Relaxed point defects in InP (P63mc)

Each is one defect in a periodic cell, named by the atoms that it adds and removes. Nearby atoms may have rearranged, and its site needn't be the most stable one. Unless it was free, the lattice is the bulk crystal's, which may come from another functional.

Pd in place of one In atom (In23P24Pd, charge -1, atomic moments summing to 1.3 μB), loosely relaxed in r2SCAN:
48
Lattice="8.3403 0 -6.8422 -4.1702 7.2229 -6.8422 4.1702 7.2229 6.8422" pbc="T T T"
In 4.191 4.835 -10.275
In 6.204 8.479 -10.322
P 4.16 4.801 -7.702
P 2.052 8.425 -7.705
P 6.219 8.429 -7.732
In 2.067 5.999 -6.851
In 6.269 6.002 -6.862
In 8.322 9.612 -6.853
In 4.144 9.632 -6.837
P 8.322 2.485 -4.44
P 4.185 2.416 -4.282
P -2.054 6.033 -4.275
P 2.071 6.016 -4.271
P 6.264 6.044 -4.284
P -0.002 9.636 -4.305
P 4.181 9.642 -4.272
P 8.375 9.634 -4.274
P 6.276 13.274 -4.288
In 2.115 1.197 -3.387
In 6.313 1.259 -3.441
In 4.183 4.83 -3.434
In 8.345 4.807 -3.415
In 2.084 8.431 -3.431
In 6.281 8.441 -3.42
In 4.194 12.061 -3.437
In 0.006 4.793 -3.331
P 4.13 4.796 -0.864
P 2.066 8.387 -0.862
P 6.282 8.411 -0.857
P -0.006 12.02 -0.861
P 4.158 12.012 -0.873
P 1.916 1.218 -0.843
P 8.334 4.831 -0.846
P 10.606 8.509 -0.802
P -0.051 4.63 -0.75
Pd 0.027 2.379 0.028
In 4.066 2.36 -0.043
In 2.006 5.96 0.003
In 6.221 5.997 -0.009
In 10.44 6.07 -0.026
In 4.169 9.602 -0.011
In 8.42 9.594 -0.017
In 2.084 13.257 -0.025
P 4.204 9.638 2.545
P 2.09 6.04 2.578
P 6.264 6.022 2.552
In 4.179 4.817 3.41
In 2.142 8.443 3.472

Pd in place of one In atom (In23P24Pd, charge +1), loosely relaxed in r2SCAN:
48
Lattice="8.3403 0 -6.8422 -4.1702 7.2229 -6.8422 4.1702 7.2229 6.8422" pbc="T T T"
In 4.169 4.83 -10.266
P 6.193 8.462 -7.753
P 4.14 4.815 -7.691
P 2.027 8.445 -7.716
In 4.262 2.41 -6.817
In 2.047 6.009 -6.836
In 6.204 6.058 -6.836
In 8.318 9.606 -6.841
In 4.126 9.66 -6.818
P 8.301 2.536 -4.496
P 6.221 6.068 -4.272
P -0.007 9.636 -4.307
P 4.164 9.648 -4.262
P 8.358 9.63 -4.254
P 6.262 13.269 -4.293
P 4.146 2.422 -4.247
P -2.068 6.021 -4.247
P 2.04 6.019 -4.249
In 6.264 1.24 -3.462
In -2.129 8.47 -3.51
In 4.154 4.844 -3.424
In 8.311 4.861 -3.43
In 2.076 8.431 -3.42
In 6.26 8.455 -3.4
In 0.002 12.028 -3.423
In 4.17 12.063 -3.431
In -0.004 4.773 -3.313
P 4.113 4.819 -0.858
P 8.323 4.851 -0.862
P 2.066 8.394 -0.854
P -0.004 12 -0.856
P 4.15 12.022 -0.871
P 1.857 1.19 -0.811
P 6.306 8.424 -0.841
P 10.652 8.506 -0.789
P -0.082 4.673 -0.676
Pd 0.023 2.425 -0.002
In 4.051 2.406 -0.029
In 6.217 6.014 0.003
In 10.461 6.029 -0.02
In 4.184 9.612 -0.016
In 2.074 13.207 0.001
In 2.038 5.999 0.051
P 4.195 9.646 2.548
P 2.089 6.044 2.61
P 6.244 6.011 2.558
In 6.234 8.393 3.448
In 2.142 8.456 3.442

Pd in place of one In atom (In23P24Pd, charge +3), loosely relaxed in r2SCAN:
48
Lattice="8.3403 0 -6.8422 -4.1702 7.2229 -6.8422 4.1702 7.2229 6.8422" pbc="T T T"
In 4.182 4.851 -10.261
P 2.151 8.414 -7.788
P 6.215 8.385 -7.751
P 4.155 4.858 -7.692
In 2.035 6.033 -6.81
In 6.254 6.003 -6.791
In 8.32 9.461 -6.794
In 4.21 9.645 -6.811
In 6.355 13.069 -6.792
Pd 8.29 2.464 -6.705
In 0.426 9.854 -6.718
In 3.711 2.656 -6.636
P 8.359 2.661 -4.396
P 0.039 9.65 -4.261
P 4.175 9.708 -4.258
P 6.294 13.308 -4.28
P 4.141 2.461 -4.171
P -2.066 6.065 -4.203
P 2.065 6.064 -4.241
P 6.255 6.105 -4.249
P 8.379 9.65 -4.217
In 6.338 1.296 -3.551
In -2.12 8.512 -3.497
In 4.18 4.922 -3.424
In 2.125 8.453 -3.391
In 6.262 8.502 -3.438
In 0.033 12.05 -3.381
In 4.188 12.13 -3.441
In 0.018 4.836 -3.289
In 8.34 4.967 -3.339
P 11.477 8.016 -1.172
P 1.083 0.812 -1.108
P 4.159 4.859 -0.869
P 6.202 8.411 -0.885
P 4.136 12.095 -0.885
P 8.344 4.861 -0.805
P 2.063 8.32 -0.849
P 0.02 11.81 -0.837
P -0.01 4.648 -0.668
In 4.089 9.655 -0.112
In 6.251 6.042 0.043
In 2.065 5.954 0.099
In 2.008 13.052 0.111
P 4.207 9.786 2.433
P 2.129 6.047 2.633
P 6.249 6.055 2.582
In 2.208 8.505 3.239
In 6.167 8.481 3.314

Pd in place of one In atom (In23P24Pd, charge -3), loosely relaxed in r2SCAN:
48
Lattice="8.3403 0 -6.8422 -4.1702 7.2229 -6.8422 4.1702 7.2229 6.8422" pbc="T T T"
In 4.217 4.859 -10.272
In 6.208 8.501 -10.244
P 4.19 4.792 -7.698
P 2.07 8.416 -7.68
P 6.25 8.408 -7.667
In 6.355 5.947 -6.884
In 2.096 5.999 -6.855
In -2.093 6.142 -6.884
In 8.328 9.651 -6.852
Pd 8.323 2.386 -6.782
In 4.155 9.615 -6.834
P 8.384 2.426 -4.437
P 4.222 2.412 -4.303
P 2.125 6.037 -4.283
P 6.317 6.018 -4.287
P -2.043 6.072 -4.292
P 0.012 9.652 -4.28
P 4.206 9.656 -4.262
P 8.387 9.659 -4.281
P 6.293 13.29 -4.285
In 6.38 1.284 -3.422
In 8.394 4.732 -3.414
In 4.226 4.818 -3.432
In 6.304 8.426 -3.43
In 2.103 8.454 -3.424
In 4.218 12.083 -3.417
In 2.148 1.247 -3.323
In 0.021 4.856 -3.337
In 10.472 8.436 -3.332
P 4.141 4.798 -0.854
P 2.066 8.422 -0.859
P 6.234 8.417 -0.862
P -0.01 12.07 -0.855
P 1.898 1.327 -0.793
P 0.001 4.585 -0.808
P 8.33 4.806 -0.834
P 10.593 8.526 -0.798
P 4.151 12.038 -0.85
In 8.41 9.548 -0.055
In 4.076 2.339 -0.034
In 1.973 5.96 -0.043
In 6.226 5.996 -0.007
In 10.398 6.124 -0.043
In 4.148 9.623 0.017
P 2.095 6.044 2.548
P 6.288 6.06 2.566
P 4.211 9.659 2.567
In 4.192 4.847 3.413

Pd in place of one In atom (In23P24Pd, charge -2, atomic moments summing to 0.7 μB), loosely relaxed in r2SCAN:
48
Lattice="8.3403 0 -6.8422 -4.1702 7.2229 -6.8422 4.1702 7.2229 6.8422" pbc="T T T"
In 4.201 4.851 -10.273
In 6.217 8.468 -10.234
P 4.161 4.81 -7.699
P 2.043 8.433 -7.697
P 6.229 8.41 -7.665
In 2.068 6.006 -6.855
In 6.3 5.972 -6.862
In -2.086 6.073 -6.883
In 8.326 9.628 -6.859
Pd 8.292 2.366 -6.769
In 4.141 9.635 -6.835
P 8.407 2.444 -4.4
P 4.203 2.401 -4.296
P 2.085 6.018 -4.279
P 6.289 6.01 -4.275
P -2.061 6.053 -4.295
P -0.001 9.631 -4.282
P 4.189 9.644 -4.265
P 8.364 9.657 -4.292
P 6.287 13.29 -4.293
In 6.36 1.278 -3.44
In 4.191 4.812 -3.435
In 8.371 4.757 -3.393
In 2.09 8.434 -3.426
In 6.29 8.422 -3.437
In 4.203 12.074 -3.442
In 2.111 1.22 -3.344
In -0.014 4.821 -3.35
P 4.12 4.781 -0.859
P 2.061 8.373 -0.859
P 6.276 8.407 -0.869
P 10.6 8.537 -0.872
P -0.006 12.039 -0.872
P 4.153 12.014 -0.875
P 1.864 1.254 -0.803
P -0.08 4.58 -0.808
P 8.344 4.841 -0.823
In 4.041 2.333 -0.025
In 1.954 5.916 -0.028
In 6.213 5.992 -0.011
In 10.448 6.123 -0.037
In 4.166 9.596 -0.018
In 8.423 9.589 -0.041
P 2.079 6.029 2.549
P 4.204 9.647 2.533
P 6.267 6.044 2.555
In 4.179 4.826 3.4
In 2.12 8.44 3.43

Pd in place of one In atom (In23P24Pd, atomic moments summing to 0.6 μB), loosely relaxed in r2SCAN:
48
Lattice="8.3403 0 -6.8422 -4.1702 7.2229 -6.8422 4.1702 7.2229 6.8422" pbc="T T T"
In 4.187 4.834 -10.272
In 6.218 8.459 -10.304
P 4.152 4.816 -7.7
P 2.038 8.441 -7.71
P 6.211 8.445 -7.721
In 4.28 2.403 -6.844
In 2.059 6.006 -6.843
In 6.236 6.035 -6.846
In 8.33 9.604 -6.85
In 4.141 9.655 -6.821
P 8.361 2.5 -4.455
P 4.184 2.409 -4.269
P -2.061 6.028 -4.271
P 2.055 6.011 -4.263
P 6.251 6.041 -4.276
P -0.002 9.625 -4.298
P 4.179 9.642 -4.262
P 8.366 9.637 -4.274
P 6.281 13.28 -4.294
In 2.088 1.182 -3.393
In 6.316 1.255 -3.448
In 4.169 4.829 -3.434
In 8.335 4.819 -3.408
In 2.085 8.423 -3.424
In 6.279 8.438 -3.42
In 0.008 12.029 -3.437
In 4.189 12.066 -3.445
In -0.012 4.785 -3.336
P 4.121 4.796 -0.865
P 2.074 8.368 -0.858
P 6.32 8.412 -0.859
P 10.663 8.524 -0.851
P 0.008 12.001 -0.871
P 4.166 12.01 -0.884
P 1.874 1.178 -0.826
P 8.349 4.856 -0.844
P -0.103 4.635 -0.743
Pd 0.025 2.394 0.011
In 4.054 2.375 -0.023
In 2.007 5.948 0.02
In 6.225 6.002 -0.008
In 10.487 6.066 -0.022
In 4.195 9.597 -0.029
In 2.093 13.212 -0.013
P 6.255 6.016 2.548
P 4.209 9.643 2.528
P 2.086 6.031 2.584
In 2.143 8.448 3.411

Pd in place of one In atom (In23P24Pd, charge +2, atomic moments summing to 0.6 μB), loosely relaxed in r2SCAN:
48
Lattice="8.3403 0 -6.8422 -4.1702 7.2229 -6.8422 4.1702 7.2229 6.8422" pbc="T T T"
In 4.192 4.841 -10.262
In 6.205 8.499 -10.283
P 2.135 8.424 -7.766
P 4.154 4.86 -7.689
P 6.22 8.379 -7.709
In 2.033 6.041 -6.812
In 6.279 5.987 -6.799
In 8.333 9.455 -6.791
In 4.211 9.658 -6.811
In 6.365 13.117 -6.8
Pd 8.287 2.466 -6.688
In 0.399 9.852 -6.699
In 3.719 2.654 -6.627
P 8.397 2.612 -4.354
P 2.083 6.066 -4.254
P 4.19 9.709 -4.253
P 6.305 13.311 -4.277
P 4.152 2.438 -4.164
P -2.079 6.077 -4.234
P 6.275 6.075 -4.248
P 0.028 9.638 -4.242
P 8.398 9.64 -4.218
In 6.378 1.299 -3.522
In 4.19 4.903 -3.423
In 2.134 8.456 -3.395
In 6.279 8.481 -3.447
In 0.016 12.051 -3.386
In 4.193 12.138 -3.446
In 0.008 4.884 -3.319
In 8.356 4.918 -3.33
P 11.463 8.047 -1.183
P 1.067 0.822 -1.089
P 4.146 4.858 -0.864
P 2.074 8.318 -0.852
P 6.207 8.413 -0.888
P 4.123 12.113 -0.893
P -0.044 4.648 -0.759
P 8.347 4.88 -0.79
P -0.001 11.797 -0.841
In 4.094 9.669 -0.119
In 6.242 6.045 0.049
In 2.006 5.925 0.062
In 1.976 13.079 0.08
P 4.216 9.807 2.413
P 2.116 6.04 2.602
P 6.24 6.062 2.589
In 2.24 8.497 3.238
In 6.149 8.491 3.342

Cu in place of one In atom (CuIn23P24, charge -2), loosely relaxed in r2SCAN:
48
Lattice="8.3403 0 -6.8422 -4.1702 7.2229 -6.8422 4.1702 7.2229 6.8422" pbc="T T T"
In 4.193 4.833 -10.277
In 6.195 8.479 -10.293
P 4.163 4.791 -7.702
P 2.051 8.422 -7.711
P 6.233 8.395 -7.706
In 6.319 5.941 -6.885
In 2.073 6.002 -6.857
In -2.118 6.115 -6.866
In 8.317 9.626 -6.855
Cu 8.322 2.401 -6.829
In 4.147 9.614 -6.842
P 8.361 2.415 -4.51
P 4.187 2.4 -4.278
P -2.053 6.038 -4.277
P 2.09 6.019 -4.281
P 6.287 6.014 -4.294
P 0.002 9.636 -4.29
P 4.189 9.642 -4.269
P 8.376 9.633 -4.279
P 6.273 13.267 -4.293
In 6.355 1.264 -3.458
In 8.368 4.729 -3.452
In 4.196 4.816 -3.434
In 2.089 8.434 -3.428
In 6.288 8.42 -3.429
In 4.194 12.067 -3.423
In 2.1 1.233 -3.323
In 0.009 4.813 -3.333
In 10.469 8.438 -3.326
P 4.141 4.799 -0.857
P 8.338 4.808 -0.865
P 2.058 8.394 -0.861
P 6.257 8.422 -0.86
P -0.016 12.044 -0.86
P 4.13 12.041 -0.856
P 1.861 1.319 -0.78
P -0.012 4.57 -0.79
P 10.616 8.538 -0.778
In 4.062 2.351 -0.038
In 1.983 5.945 -0.022
In 6.234 5.999 -0.011
In 10.412 6.107 -0.043
In 4.147 9.614 0.001
In 8.413 9.568 -0.026
P 2.083 6.041 2.566
P 6.271 6.052 2.565
P 4.192 9.643 2.553
In 4.18 4.827 3.406

Cu in place of one In atom (CuIn23P24, atomic moments summing to 1.2 μB), loosely relaxed in r2SCAN:
48
Lattice="8.3403 0 -6.8422 -4.1702 7.2229 -6.8422 4.1702 7.2229 6.8422" pbc="T T T"
In 4.181 4.826 -10.277
In 6.21 8.464 -10.324
P 4.157 4.803 -7.702
P 2.052 8.434 -7.718
P 6.226 8.417 -7.732
In 2.069 6.008 -6.851
In 6.283 5.981 -6.874
In -2.101 6.063 -6.856
In 8.328 9.616 -6.852
In 4.249 2.384 -6.841
In 4.154 9.632 -6.832
P 8.342 2.449 -4.517
P 4.171 2.406 -4.261
P -2.055 6.023 -4.262
P 2.073 6.015 -4.268
P 6.265 6.031 -4.294
P 0.002 9.63 -4.301
P 4.183 9.642 -4.268
P 8.371 9.628 -4.269
P 6.27 13.267 -4.295
In 6.315 1.248 -3.463
In 8.343 4.777 -3.452
In 4.182 4.826 -3.433
In 2.089 8.427 -3.429
In 6.28 8.428 -3.424
In 4.183 12.06 -3.43
In 2.085 1.201 -3.349
In 0.01 4.781 -3.343
P 4.139 4.805 -0.862
P 8.343 4.825 -0.871
P 2.068 8.387 -0.86
P 6.291 8.419 -0.859
P -0.002 12.025 -0.861
P 4.145 12.035 -0.863
P 1.86 1.278 -0.784
P -0.031 4.594 -0.756
P 10.627 8.534 -0.778
Cu 0.007 2.405 0.004
In 4.073 2.375 -0.037
In 2.016 5.962 0.004
In 6.24 6.006 -0.006
In 10.447 6.074 -0.033
In 4.173 9.611 -0.017
P 4.196 9.63 2.547
P 2.088 6.038 2.583
P 6.262 6.034 2.562
In 4.179 4.811 3.407
In 2.135 8.443 3.483

Cu in place of one In atom (CuIn23P24, charge +2, atomic moments summing to 1.2 μB), loosely relaxed in r2SCAN:
48
Lattice="8.3403 0 -6.8422 -4.1702 7.2229 -6.8422 4.1702 7.2229 6.8422" pbc="T T T"
In 6.223 8.447 -10.288
P 4.149 4.798 -7.708
P 2.054 8.441 -7.715
P 6.25 8.391 -7.712
In 6.279 5.944 -6.868
In 4.238 2.398 -6.833
Cu 8.322 2.403 -6.811
In 2.077 6.021 -6.846
In -2.129 6.077 -6.831
In 4.169 9.626 -6.826
P 8.345 2.403 -4.511
P 4.17 2.403 -4.264
P -2.068 6.022 -4.258
P 2.082 6.015 -4.275
P 6.268 6.013 -4.303
P 0 9.635 -4.291
P 4.178 9.638 -4.27
P 8.366 9.63 -4.274
P 6.263 13.26 -4.296
In 8.347 4.766 -3.457
In 2.058 1.225 -3.36
In 6.291 1.222 -3.446
In 0.011 4.781 -3.381
In 4.18 4.817 -3.438
In 2.084 8.418 -3.427
In 6.28 8.422 -3.434
In 0.003 12.033 -3.426
In 8.337 12.04 -3.433
In 4.173 12.055 -3.423
P 4.164 4.817 -0.874
P 8.349 4.821 -0.883
P 2.07 8.382 -0.868
P 6.287 8.422 -0.873
P -0.012 12.032 -0.862
P 4.131 12.071 -0.863
P 1.858 1.34 -0.781
P 0.007 4.558 -0.802
P 10.614 8.545 -0.794
In 4.116 2.415 -0.012
In 2.062 5.968 0.007
In 6.259 6.019 0.012
In 10.456 6.083 -0.019
In 0.007 9.621 -0.002
In 4.17 9.628 -0.034
P 4.174 9.631 2.523
P 2.091 6.031 2.575
P 6.255 6.045 2.573
In 2.116 8.438 3.469

Cu in place of one In atom (CuIn23P24, charge +4), loosely relaxed in r2SCAN:
48
Lattice="8.3403 0 -6.8422 -4.1702 7.2229 -6.8422 4.1702 7.2229 6.8422" pbc="T T T"
P 4.147 4.793 -7.726
P 2.06 8.441 -7.732
P 6.26 8.38 -7.724
In 4.225 2.397 -6.85
In 6.273 5.915 -6.892
In 2.088 6.025 -6.862
Cu 8.305 2.384 -6.81
In -2.146 6.074 -6.836
In 4.165 9.615 -6.843
P 8.321 2.394 -4.536
P 4.166 2.413 -4.28
P -2.074 6.027 -4.265
P 2.09 6.02 -4.288
P 6.268 6.008 -4.331
P 0.007 9.644 -4.304
P 4.173 9.637 -4.286
P 8.367 9.633 -4.287
P 6.262 13.262 -4.309
In 6.272 1.216 -3.462
In 4.184 4.82 -3.458
In 8.357 4.778 -3.472
In 6.281 8.426 -3.454
In -2.105 8.458 -3.458
In 8.332 12.039 -3.454
In 2.056 1.237 -3.376
In 0.024 4.773 -3.416
In 2.084 8.421 -3.443
In 4.173 12.057 -3.432
P 4.185 4.821 -0.894
P 8.346 4.815 -0.901
P 2.069 8.378 -0.882
P 6.28 8.425 -0.891
P -0.019 12.042 -0.868
P 4.132 12.088 -0.868
P 1.858 1.392 -0.791
P 0.045 4.516 -0.818
P 10.606 8.556 -0.797
In 4.157 9.627 -0.058
In 4.143 2.429 -0.027
In 2.095 5.966 -0.006
In 6.256 6.021 0.005
In 10.446 6.082 -0.033
In 0.016 9.62 -0.018
P 4.161 9.625 2.509
P 2.102 6.031 2.563
P 6.249 6.049 2.567
In 4.177 4.811 3.411
In 2.106 8.431 3.45

Cu in place of one In atom (CuIn23P24, charge -1, atomic moments summing to 0.6 μB), loosely relaxed in r2SCAN:
48
Lattice="8.3403 0 -6.8422 -4.1702 7.2229 -6.8422 4.1702 7.2229 6.8422" pbc="T T T"
In 4.198 4.827 -10.277
In 6.201 8.46 -10.288
P 4.167 4.804 -7.706
P 2.048 8.433 -7.709
P 6.236 8.403 -7.707
In 4.266 2.38 -6.852
In 2.075 6.005 -6.854
In 6.309 5.963 -6.876
In -2.102 6.08 -6.861
Cu 8.337 2.408 -6.817
In 4.158 9.63 -6.834
P 8.373 2.421 -4.506
P 4.195 2.395 -4.273
P -2.051 6.031 -4.28
P 2.087 6.012 -4.281
P 6.285 6.01 -4.291
P -0.001 9.624 -4.294
P 4.194 9.639 -4.268
P 8.378 9.631 -4.28
P 6.283 13.268 -4.291
In 6.35 1.255 -3.447
In 8.361 4.739 -3.443
In 0.006 4.801 -3.35
In 4.192 4.816 -3.439
In 2.092 8.424 -3.433
In 6.294 8.415 -3.434
In 4.194 12.063 -3.433
In 2.091 1.217 -3.345
P 4.141 4.794 -0.864
P 8.358 4.832 -0.862
P 2.071 8.373 -0.867
P 6.3 8.415 -0.867
P 0.003 12.024 -0.87
P 4.143 12.035 -0.869
P 1.849 1.28 -0.797
P -0.039 4.567 -0.801
P 10.645 8.542 -0.811
In 4.059 2.36 -0.028
In 1.995 5.934 -0.01
In 6.242 6 -0.009
In 10.464 6.095 -0.027
In -0.006 9.613 -0.012
In 4.175 9.607 -0.023
P 4.201 9.638 2.529
P 2.086 6.03 2.568
P 6.268 6.041 2.559
In 4.182 4.813 3.401
In 2.141 8.442 3.473

Cu in place of one In atom (CuIn23P24, charge +1, atomic moments summing to 0.6 μB), loosely relaxed in r2SCAN:
48
Lattice="8.3403 0 -6.8422 -4.1702 7.2229 -6.8422 4.1702 7.2229 6.8422" pbc="T T T"
In 6.205 8.453 -10.329
P 4.161 4.811 -7.716
P 2.049 8.442 -7.729
P 6.228 8.422 -7.744
In 4.263 2.401 -6.851
In 2.074 6.014 -6.859
In 6.286 5.993 -6.883
In -2.093 6.06 -6.87
In 4.163 9.642 -6.84
P 8.346 2.448 -4.536
P 4.171 2.405 -4.277
P -2.06 6.02 -4.281
P 2.067 6.009 -4.281
P 6.261 6.029 -4.308
P -0.003 9.629 -4.313
P 4.181 9.638 -4.281
P 8.368 9.629 -4.288
P 6.271 13.268 -4.311
In 6.306 1.24 -3.466
In 8.332 4.771 -3.461
In 2.071 1.194 -3.37
In -0.002 4.776 -3.359
In 4.176 4.823 -3.447
In 2.083 8.419 -3.441
In 6.278 8.425 -3.439
In 8.347 12.045 -3.447
In 4.177 12.055 -3.446
P 4.139 4.811 -0.879
P 8.349 4.834 -0.887
P 2.071 8.384 -0.878
P 6.302 8.421 -0.878
P 0.003 12.024 -0.881
P 4.15 12.041 -0.884
P 1.847 1.276 -0.804
P -0.042 4.584 -0.773
P 10.646 8.542 -0.809
Cu 0.011 2.407 -0.003
In 4.078 2.391 -0.04
In 2.022 5.966 -0.004
In 6.252 6.015 -0.016
In 10.469 6.077 -0.041
In -0.003 9.62 -0.023
In 4.185 9.618 -0.04
P 6.259 6.03 2.544
P 4.192 9.632 2.519
P 2.081 6.033 2.567
In 4.172 4.808 3.393
In 2.129 8.441 3.455

Cu in place of one In atom (CuIn23P24, charge +3, atomic moments summing to 0.6 μB), loosely relaxed in r2SCAN:
48
Lattice="8.3403 0 -6.8422 -4.1702 7.2229 -6.8422 4.1702 7.2229 6.8422" pbc="T T T"
In 4.186 4.821 -10.264
In 6.193 8.482 -10.303
P 2.148 8.421 -7.763
P 4.174 4.849 -7.694
P 6.225 8.388 -7.721
In 2.054 6.029 -6.82
In 6.299 5.985 -6.816
In 8.33 9.486 -6.805
In 4.218 9.66 -6.803
In 6.362 13.111 -6.788
Cu 8.327 2.548 -6.714
In 0.405 9.854 -6.713
In 3.727 2.647 -6.622
P 8.357 2.536 -4.454
P 2.09 6.053 -4.258
P 6.281 6.058 -4.263
P 0.014 9.623 -4.258
P 6.293 13.278 -4.266
P 4.15 2.429 -4.158
P -2.075 6.054 -4.216
P 8.396 9.63 -4.225
P 4.19 9.691 -4.249
In 6.349 1.26 -3.511
In 6.283 8.461 -3.45
In 8.35 4.848 -3.385
In 4.192 4.894 -3.422
In 2.119 8.441 -3.411
In 0.017 12.032 -3.406
In 4.179 12.113 -3.434
In 0.019 4.861 -3.332
P 1.079 0.867 -1.059
P 11.479 8.102 -1.098
P 4.159 4.87 -0.862
P 2.059 8.33 -0.865
P 6.208 8.418 -0.889
P 0.014 11.832 -0.852
P 4.125 12.114 -0.879
P -0.006 4.624 -0.759
P 8.361 4.871 -0.827
In 4.088 9.657 -0.125
In 6.264 6.046 0.036
In 2.026 5.954 0.068
In 1.989 13.092 0.102
P 4.208 9.788 2.412
P 2.114 6.036 2.623
P 6.244 6.053 2.589
In 2.229 8.502 3.278
In 6.146 8.488 3.338

Ni in place of one In atom (In23NiP24, charge -1, atomic moments summing to 1.6 μB), relaxed in r2SCAN:
48
Lattice="8.3403 0 -6.8422 -4.1702 7.2229 -6.8422 4.1702 7.2229 6.8422" pbc="T T T"
In 4.182 4.835 -10.273
In 6.192 8.478 -10.335
P 4.143 4.807 -7.699
P 2.062 8.437 -7.718
P 6.229 8.413 -7.738
In 2.057 6.012 -6.85
In 6.269 5.979 -6.874
In 4.247 2.387 -6.844
In -2.096 6.034 -6.848
In 4.159 9.636 -6.845
In 8.318 9.612 -6.848
P 8.322 2.443 -4.535
P 4.171 2.416 -4.267
P -2.055 6.026 -4.265
P 2.063 6.012 -4.269
P 6.263 6.036 -4.292
P -0.004 9.636 -4.308
P 4.174 9.639 -4.274
P 8.377 9.632 -4.266
P 6.269 13.274 -4.299
In 6.318 1.26 -3.464
In 8.345 4.769 -3.46
In 2.099 1.205 -3.364
In 4.179 4.833 -3.426
In 2.075 8.426 -3.425
In 6.281 8.436 -3.42
In 4.19 12.062 -3.435
In 0.003 4.785 -3.318
P 4.138 4.803 -0.854
P 8.355 4.833 -0.877
P 2.057 8.374 -0.856
P 6.286 8.423 -0.854
P -0.009 12.028 -0.856
P 4.15 12.016 -0.869
P 1.912 1.231 -0.807
P 10.645 8.584 -0.754
P -0.062 4.571 -0.742
Ni 0.073 2.38 -0.015
In 4.082 2.366 -0.045
In 1.997 5.938 0.01
In 6.241 6.001 -0.015
In 10.448 6.114 -0.037
In 4.162 9.597 -0.004
P 2.086 6.047 2.587
P 6.261 6.03 2.556
P 4.199 9.635 2.553
In 4.175 4.817 3.413
In 2.144 8.453 3.514

Ni in place of one In atom (In23NiP24, charge +1, atomic moments summing to 1.5 μB), relaxed in r2SCAN:
48
Lattice="8.3403 0 -6.8422 -4.1702 7.2229 -6.8422 4.1702 7.2229 6.8422" pbc="T T T"
In 4.175 4.82 -10.27
In 6.229 8.44 -10.297
P 4.144 4.805 -7.703
P 2.044 8.447 -7.719
P 6.242 8.4 -7.719
In 6.272 5.958 -6.871
In 4.237 2.411 -6.821
Ni 8.32 2.405 -6.822
In 2.063 6.021 -6.844
In -2.124 6.067 -6.828
In 4.166 9.636 -6.832
P 8.358 2.409 -4.538
P 4.167 2.404 -4.252
P -2.063 6.015 -4.256
P 2.074 6.01 -4.271
P 6.268 6.02 -4.305
P 0.001 9.63 -4.297
P 4.18 9.642 -4.273
P 8.368 9.627 -4.271
P 6.271 13.26 -4.301
In 6.295 1.226 -3.453
In 8.343 4.775 -3.468
In 2.051 1.22 -3.356
In 0.009 4.775 -3.368
In 4.184 4.826 -3.434
In 2.088 8.418 -3.428
In 6.28 8.424 -3.435
In 0.011 12.029 -3.425
In 4.177 12.061 -3.427
P 4.157 4.819 -0.869
P 8.35 4.832 -0.889
P 2.071 8.368 -0.867
P 6.299 8.421 -0.873
P -0.003 12.021 -0.86
P 4.131 12.063 -0.868
P 1.815 1.324 -0.764
P -0.02 4.533 -0.777
P 10.651 8.563 -0.788
In 4.094 2.417 -0.013
In 2.051 5.956 0.018
In 6.259 6.021 0.01
In 10.468 6.072 -0.02
In 0.003 9.609 -0.004
In 4.176 9.623 -0.039
P 4.186 9.636 2.518
P 2.094 6.03 2.585
P 6.257 6.043 2.574
In 2.134 8.45 3.456

Ni in place of one In atom (In23NiP24, charge +3), loosely relaxed in r2SCAN:
48
Lattice="8.3403 0 -6.8422 -4.1702 7.2229 -6.8422 4.1702 7.2229 6.8422" pbc="T T T"
In 4.182 4.845 -10.263
P 2.162 8.418 -7.804
P 6.229 8.385 -7.761
P 4.161 4.853 -7.69
In 2.04 6.034 -6.815
In 6.282 5.985 -6.807
In 8.325 9.491 -6.808
In 4.223 9.641 -6.811
In 6.346 13.107 -6.808
Ni 8.296 2.476 -6.729
In 0.433 9.857 -6.733
In 3.707 2.655 -6.618
P 8.356 2.628 -4.545
P 6.266 6.092 -4.261
P 0.037 9.647 -4.272
P 4.179 9.696 -4.255
P 6.292 13.297 -4.284
P 4.134 2.453 -4.153
P -2.059 6.057 -4.194
P 2.064 6.05 -4.239
P 8.386 9.648 -4.225
In 6.344 1.291 -3.577
In -2.135 8.513 -3.521
In 4.187 4.918 -3.423
In 8.341 4.903 -3.381
In 2.12 8.442 -3.397
In 6.274 8.491 -3.443
In 0.033 12.049 -3.393
In 4.184 12.119 -3.436
In 0.022 4.816 -3.275
P 11.456 8.139 -1.071
P 1.073 0.923 -1.014
P 4.16 4.872 -0.865
P 2.051 8.311 -0.851
P 6.201 8.415 -0.885
P 4.127 12.099 -0.874
P 8.351 4.854 -0.832
P 0.021 11.853 -0.841
P -0.004 4.537 -0.643
In 4.077 9.645 -0.106
In 6.262 6.045 0.041
In 2.039 5.936 0.101
In 2.003 13.103 0.112
P 4.2 9.768 2.445
P 2.122 6.047 2.64
P 6.253 6.063 2.589
In 2.204 8.499 3.292
In 6.151 8.478 3.371
